Relaxed structures from a DFT study of interstitial H near the interface of amorphous HfO2 on amorphous In3GaZn2O8

They can include metastable forms and reference structures, such as a clean host or a free molecule. Learned potentials proposed many of the starting structures, and made any amorphous part.

A periodic cell (Ga20HHf80In60O320Zn40, charge +1), relaxed in HSE06:
521
Lattice="11 11 0 -11 11 0 0 0 26.6804" pbc="T T T"
O 4.34 5.796 0.326
In 1.707 9.243 0.253
O 4.336 16.792 0.331
In 1.71 20.253 0.27
O -5.963 11.04 0.533
O 5.017 11.08 0.538
O -7.528 8.301 0.72
O 3.468 8.296 0.715
Ga 0.838 4.084 0.752
Ga 0.827 15.087 0.76
O -0.495 5.393 0.922
O -0.491 16.41 0.94
In -1.334 1.833 0.96
In -1.374 12.841 0.954
O 0.418 7.774 1.11
Zn -5.93 12.895 1.104
Zn 4.99 12.94 1.105
O 0.399 18.806 1.128
O -3.966 5.337 1.42
Zn -4.093 7.417 1.427
Zn 6.895 7.421 1.425
O 7.431 9.665 1.445
O -3.971 16.33 1.437
O -3.573 9.68 1.471
O -2.137 7.366 1.58
O -2.15 18.368 1.569
In -1.397 9.412 1.791
In -1.404 20.411 1.794
O 0.603 2.597 1.918
In 4.817 9.54 1.923
O 0.682 10.209 1.888
In 1.871 11.944 1.923
In -9.085 11.956 1.914
O 0.585 13.6 1.919
O 0.683 21.24 1.905
O 1.944 5.071 1.969
In -6.152 9.531 1.959
O 1.93 16.083 1.975
In 3.66 6.543 2.106
Zn 7.18 11.494 2.063
In 3.653 17.549 2.104
In -2.107 5.273 2.348
Zn -3.789 11.426 2.296
Ga 0.731 6.46 2.402
O -7.438 13.169 2.434
O 3.515 13.178 2.433
Zn -5.071 15.141 2.426
Zn 5.92 15.176 2.42
In -2.107 16.297 2.37
Ga 0.722 17.478 2.412
O -1.769 11.429 2.488
O 9.198 11.433 2.488
O -4.558 13.297 2.518
O 6.422 13.333 2.481
O -1.834 3.212 2.788
O -5.624 7.641 2.764
O 5.369 7.664 2.767
O -1.835 14.234 2.782
O -7.897 10.425 2.922
O 3.088 10.425 2.924
Zn 3.022 3.833 3.274
O 2.111 7.366 3.271
Zn 3.004 14.852 3.269
O 2.113 18.379 3.269
O 4.608 5.055 3.441
O 5.743 10.791 3.439
O 4.594 16.058 3.445
O -5.238 10.718 3.549
O -0.504 5.961 3.66
In 1.512 9.257 3.69
O -0.52 17.029 3.68
In 1.517 20.27 3.688
Zn -6.794 11.861 3.844
Zn 4.167 11.881 3.828
O -0.755 9.106 3.886
Zn 7.724 13.409 3.935
O -0.764 20.123 3.893
In -0.005 3.387 4.008
Zn -3.24 13.452 3.977
In -0.001 14.335 4.006
O -3.104 5.637 4.242
O 0.633 1.31 4.329
O 0.658 12.27 4.311
O -3.11 16.666 4.257
In -1.077 11.124 4.528
In 9.925 11.145 4.497
In -5.246 6.588 4.667
In 5.757 6.585 4.662
In -1.78 7.395 4.662
In -1.786 18.423 4.692
O 1.849 4 4.766
O 1.839 14.989 4.766
O -3.739 8.102 4.883
O 7.252 8.133 4.877
O -3.008 11.69 4.95
O 7.964 11.638 4.986
In 6.543 9.971 5.15
In -4.391 9.945 5.321
O -7.554 12.324 5.5
O 3.477 12.328 5.52
O -1.202 14.678 5.639
O -1.203 3.666 5.661
O 3.824 6.919 5.668
O -9.193 9.279 5.743
O 1.848 9.322 5.74
O -3.938 14.114 5.691
O 7.071 14.086 5.668
O 3.821 17.898 5.686
Ga -2.908 4.656 5.844
Ga -2.91 15.67 5.855
In 2.604 5.27 6.221
In 2.61 16.24 6.228
O -4.689 5.496 6.347
O -6.292 9.714 6.309
O 4.77 9.715 6.298
In -9.494 12.135 6.252
In 1.523 12.095 6.255
O -4.681 16.541 6.364
O -1.102 7.902 6.544
Ga -7.671 8.465 6.511
Ga 3.348 8.479 6.506
O -0.363 11.013 6.529
O 10.582 11.034 6.538
O -1.276 19.097 6.607
Ga -6.765 11.412 6.905
Ga 4.253 11.396 6.912
In 7.679 12.449 6.93
Zn -5.49 14.608 6.885
Zn 5.523 14.573 6.869
Zn 0.307 9.153 6.969
H 8.371 9.703 7.018
In -3.393 12.43 6.958
Zn 0.31 20.181 6.99
O 7.55 10.199 7.187
O -3.588 10.365 7.203
O 5.653 12.458 7.387
O -5.453 12.577 7.396
O -2.154 16.336 7.424
O 3.837 4.277 7.5
O -2.198 5.298 7.455
O 1.021 5.511 7.482
O 3.84 15.205 7.487
O 1.017 16.513 7.471
In -0.423 3.981 7.671
In -0.423 14.96 7.659
O 0.845 2.247 7.93
Ga -1.856 7.033 7.937
O -8.29 11.284 7.9
O 2.744 11.257 7.914
O 0.85 13.23 7.913
Ga -1.874 18.047 7.971
O -1.912 2.291 8.09
O -1.926 13.305 8.064
Zn -4.626 6.03 8.167
O 2.825 8.107 8.234
Zn -4.665 17.072 8.183
O 2.812 19.105 8.245
In -0.711 11.564 8.564
In 10.363 11.594 8.598
O -3.468 7.541 8.731
O 7.516 7.559 8.772
O 6.339 15.029 8.793
O -4.659 15.091 8.809
O 0.465 9.747 8.856
O 0.491 20.761 8.871
Zn 1.478 6.712 8.981
Zn 1.479 17.708 8.977
In -3.979 9.647 9.082
In 7.032 9.642 9.218
O -0.595 7.003 9.285
O -0.589 18.01 9.281
Zn -5.58 12.312 9.413
Zn 5.447 12.298 9.435
Zn -8.86 12.929 9.367
Zn 2.128 12.91 9.358
In -8.363 9.781 9.523
In 2.587 9.753 9.537
In 4.308 15.436 9.541
In 4.307 4.46 9.552
O -5.999 10.383 9.57
O 5.057 10.355 9.588
O -1.973 10.028 9.728
O 9.053 10.014 9.726
O -3.711 12.244 9.717
O 7.319 12.16 9.702
In -2.981 14.346 9.749
In -2.974 3.341 9.751
O -0.964 4.216 9.788
O -5.724 6.379 9.82
O -0.968 15.225 9.779
O 5.265 6.41 9.852
O 4 13.421 9.873
O -7.009 13.452 9.889
O 2.656 5.643 10.25
O 2.664 16.632 10.234
Ga -0.511 8.786 10.253
Ga -0.481 19.781 10.266
O -0.563 1.184 10.544
O -0.577 12.181 10.514
O 1.324 8.027 10.699
O -8.68 11.436 10.738
O 2.314 11.426 10.735
O 1.317 19.004 10.71
Ga -1.205 5.888 10.772
Ga -1.199 16.887 10.778
In -3.997 7.036 10.983
In 6.995 7.011 11.031
O -4.369 9.053 11.142
In 3.78 18.154 11.125
O 1.647 2.949 11.183
O -2.995 5.247 11.154
In 3.767 7.16 11.157
O 6.637 9.029 11.245
In -2.482 11.566 11.246
O 1.654 13.946 11.17
O -2.986 16.241 11.172
O -1.846 7.645 11.32
In 8.55 11.569 11.272
O -1.837 18.641 11.322
O -7.431 9.121 11.523
O 3.562 9.132 11.536
Ga -5.844 10.113 11.541
In -0.389 3.02 11.598
Ga 5.153 10.104 11.585
In -0.388 14.011 11.574
O -2.498 2.689 11.752
Zn 0.755 11.368 11.847
O -2.484 13.686 11.762
Zn -10.217 11.37 11.879
In -7.436 12.908 11.927
In 3.561 12.903 11.918
O 4.039 4.052 12.114
In 2.028 4.766 12.107
O -0.206 9.67 12.074
O 4.049 15.05 12.091
In 2.033 15.765 12.099
O -0.195 20.674 12.083
O -0.132 5.215 12.161
O -5.58 11.87 12.217
O 5.426 11.872 12.216
O -0.123 16.208 12.159
O -5.591 6.732 12.535
O 5.396 6.73 12.565
In 1.312 8.309 12.781
In 1.323 19.298 12.78
Zn -2.959 4.199 12.901
Zn -2.955 15.179 12.912
O -2.947 10.682 13.018
O 8.073 10.689 13.038
In -1.886 8.783 13.079
In -1.878 19.777 13.081
O -0.186 1.507 13.162
O 2.592 6.583 13.157
O -0.169 12.506 13.153
O 2.606 17.575 13.153
Ga 4.965 5.076 13.286
Ga 4.972 16.079 13.265
O -8.401 11.988 13.55
O 2.62 11.997 13.558
O -5.799 9.846 13.662
O 5.199 9.853 13.677
O -0.309 7.477 13.849
O -4.611 15.08 13.805
O 6.389 15.079 13.796
O -0.301 18.469 13.849
O 1.224 3.919 13.947
O 1.24 14.92 13.943
Zn -5.133 8.037 13.976
Zn 5.875 8.043 13.991
O -3.274 7.729 14.093
O -3.268 18.721 14.092
Hf -4.64 11.407 14.21
Hf 6.361 11.416 14.225
Zn -7.628 10.359 14.331
Zn 3.368 10.364 14.342
O -1.803 4.575 14.409
Hf -0.034 5.568 14.369
O -1.801 15.579 14.415
Hf -0.028 16.561 14.368
O 2.233 8.76 14.643
O 2.238 19.756 14.64
Hf 1.187 2.021 14.693
Zn -1.205 11.732 14.702
Zn 9.788 11.72 14.71
Hf 1.198 13.023 14.685
O 4.313 5.295 15.016
O 4.32 16.295 14.999
O -5.79 12.919 15.096
O 5.211 12.922 15.098
Hf 3.13 6.997 15.349
Hf 3.133 17.992 15.341
O -10.505 10.944 15.391
O 0.498 10.948 15.39
O -2.923 11.457 15.383
O 8.072 11.453 15.397
Zn -2.714 6.721 15.576
Zn -2.709 17.716 15.579
O -0.555 2.433 15.671
O -6.107 7.971 15.67
O 4.891 7.976 15.677
O -0.546 13.44 15.663
O 1.48 5.909 15.811
Hf -5.176 14.894 15.78
Hf 5.822 14.897 15.774
O 1.486 16.904 15.813
O -0.997 5.947 16.244
O -5.132 10.76 16.18
O 5.861 10.765 16.186
O -8.536 13.374 16.23
O 2.467 13.375 16.232
O -0.991 16.946 16.247
O -7.878 10.713 16.284
O 3.119 10.716 16.294
Hf -1.745 3.862 16.437
O -4.047 5.448 16.386
O -3.514 13.808 16.39
O 7.484 13.808 16.39
Hf -1.74 14.861 16.439
O -4.049 16.451 16.389
Hf -9.625 9.735 16.682
Hf 1.37 9.738 16.684
Hf -6.656 12.207 16.847
Hf 4.342 12.212 16.852
O -3.357 7.939 17.067
O 7.643 7.942 17.065
Hf -5.187 8.932 17.2
Hf 5.813 8.935 17.207
O 2.476 7.828 17.254
Hf -3.213 11.92 17.315
Hf 7.786 11.924 17.326
O -6.336 14.389 17.344
O 4.668 14.392 17.343
O 2.478 18.828 17.252
O -0.206 8.291 17.383
O -0.205 19.292 17.382
O 0.141 4.12 17.596
Hf 0.644 6.416 17.636
O 0.141 15.118 17.598
Hf 0.647 17.417 17.637
O -1.528 10.693 17.67
O 9.471 10.695 17.674
Hf 2.021 3.32 17.91
Hf 2.02 14.32 17.91
O -1.753 2.089 18.249
O -2.36 4.665 18.216
O -1.75 13.088 18.241
O -2.36 15.665 18.217
Hf -1.958 8.816 18.347
O -5.053 12.271 18.323
O 5.945 12.274 18.33
Hf -1.957 19.817 18.346
Hf -3.916 6.025 18.352
O -5.689 7.394 18.432
O 5.312 7.397 18.438
Hf -3.917 17.025 18.353
O -6.502 9.9 18.524
O 4.498 9.902 18.532
O -3.778 10.027 18.521
O 7.221 10.03 18.526
O -9.71 10.68 18.475
O 1.288 10.681 18.477
O 2.183 5.19 18.706
O -7.635 12.891 18.678
O 3.365 12.895 18.682
O 2.184 16.189 18.708
O 0.9 2.144 19.125
O 0.9 13.145 19.128
Hf -0.511 0.577 19.231
Hf -0.514 11.578 19.23
O -5.017 15.809 19.328
O 5.984 15.812 19.332
Hf -0.944 3.69 19.435
Hf -7.367 8.156 19.403
Hf 3.632 8.158 19.41
Hf -5.756 13.996 19.447
Hf -0.944 14.69 19.435
O -0.307 5.893 19.505
O -2.651 7.196 19.502
Hf 5.243 14.001 19.451
O -0.306 16.893 19.505
O -2.649 18.198 19.499
O 1.52 7.739 19.761
O 1.521 18.737 19.756
O -0.979 9.5 20
Hf -5.101 10.702 20.029
Hf 5.895 10.706 20.034
O -0.978 20.499 20.001
Hf -8.498 11.686 20.091
Hf 2.497 11.69 20.094
O -4.171 13.443 20.513
O 6.823 13.446 20.524
Hf 1.537 5.796 20.632
Hf 1.537 16.795 20.633
O -1.163 1.956 20.707
O -2.28 4.509 20.735
O 3.635 6.562 20.657
O -8.277 9.729 20.748
O -6.481 12.042 20.726
O 4.515 12.044 20.73
O -1.167 12.958 20.703
O -2.281 15.514 20.733
O 3.635 17.564 20.657
O 2.719 9.733 20.754
O -5.93 9.034 20.906
O 5.067 9.036 20.913
O 0.493 4.007 21.031
O -10.357 11.2 21.002
O 0.637 11.203 21.005
O 0.489 15.008 21.034
Hf -1.693 6.352 21.139
Hf -1.69 17.355 21.135
Hf 0.71 9.09 21.195
O -6.692 14.694 21.155
O 4.302 14.696 21.155
Hf 0.715 20.088 21.19
O -3.68 10.64 21.386
O 7.322 10.642 21.387
O -8.692 12.937 21.717
O 2.302 12.937 21.722
O 0.111 6.993 21.883
O 0.114 17.997 21.882
Hf -3.51 14.494 21.993
Hf 7.49 14.497 22.003
Hf 0.328 2.162 22.073
O -2.947 7.616 22.105
Hf 0.319 13.162 22.078
O -2.948 18.618 22.1
Hf 4.395 5.497 22.232
Hf 4.396 16.501 22.232
O -4.587 5.217 22.395
O -4.585 16.217 22.391
O 2.261 5.645 22.534
O 2.261 16.649 22.536
Hf -7.094 9.152 22.6
Hf 3.9 9.156 22.605
Hf -2.786 9.53 22.667
Hf 8.219 9.531 22.662
Hf -6.841 13.156 22.655
Hf 4.154 13.16 22.656
O 1.964 8.573 22.828
O -0.772 9.416 22.8
O 1.967 19.575 22.826
O -0.769 20.417 22.799
O -2.14 5.364 23.08
O -6.787 11.047 23.123
O 4.214 11.051 23.127
O -2.133 16.373 23.078
O -2.114 2.622 23.292
O -6.203 7.384 23.273
O 4.789 7.385 23.276
O -4.803 13.369 23.262
O 6.195 13.368 23.275
O -2.105 13.627 23.28
O 4.04 4.057 23.642
O 4.036 15.06 23.639
O 0.605 0.69 23.72
O 0.599 11.693 23.723
O 0.421 3.26 23.815
Hf -3.728 6.593 23.802
Hf 1.349 6.873 23.818
O 0.424 14.263 23.82
Hf -3.724 17.585 23.796
Hf 1.353 17.878 23.821
O 7.29 8.644 24.261
O -3.713 8.652 24.269
O -2.383 10.92 24.254
O 8.616 10.915 24.266
Hf -1.285 4.224 24.556
O -7.787 12.835 24.564
O 3.207 12.839 24.567
Hf -1.281 15.227 24.552
Hf -0.485 10.265 24.689
Hf -3.461 12.714 24.674
Hf 7.532 12.713 24.684
Hf -0.475 21.259 24.685
O -7.247 9.216 24.848
O -0.062 5.92 24.912
O 3.746 9.221 24.851
O -4.86 11.206 24.946
O -0.058 16.922 24.917
O -5.239 5.823 25.004
O 5.765 5.819 25.001
O 2.81 6.317 25.045
O 6.143 11.196 24.957
O 2.815 17.321 25.045
O 0.585 8.517 25.237
O 0.6 19.52 25.243
Hf 1.173 1.919 25.252
Hf -6.868 11.13 25.266
Hf 4.128 11.136 25.268
Hf 1.167 12.919 25.26
O -2.957 3.509 25.503
O -2.577 6.249 25.484
O -2.961 14.519 25.485
O -2.576 17.254 25.485
Hf 3.855 4.353 25.608
Hf -6.504 7.41 25.59
Hf 4.49 7.404 25.577
Hf 3.839 15.362 25.602
Hf 7.317 9.874 26.045
Hf -3.697 9.905 26.074
O -0.151 0.589 26.19
O -0.396 3.136 26.21
O -1.696 9.161 26.222
O -0.16 11.595 26.193
O -0.407 14.146 26.215
O -1.685 20.155 26.211
O 2.17 3.521 26.282
Zn -4.236 4.704 26.301
O 2.162 14.524 26.291
Zn -4.227 15.711 26.31
Hf -0.968 7.12 26.364
O -5.726 14.214 26.418
O 5.263 14.217 26.397
Hf -0.966 18.119 26.368
O 6.034 8.326 26.549
O -8.623 11.302 26.506
O 2.367 11.299 26.504
O -4.955 8.323 26.561
O -3.05 11.977 26.633
O 7.946 11.972 26.668
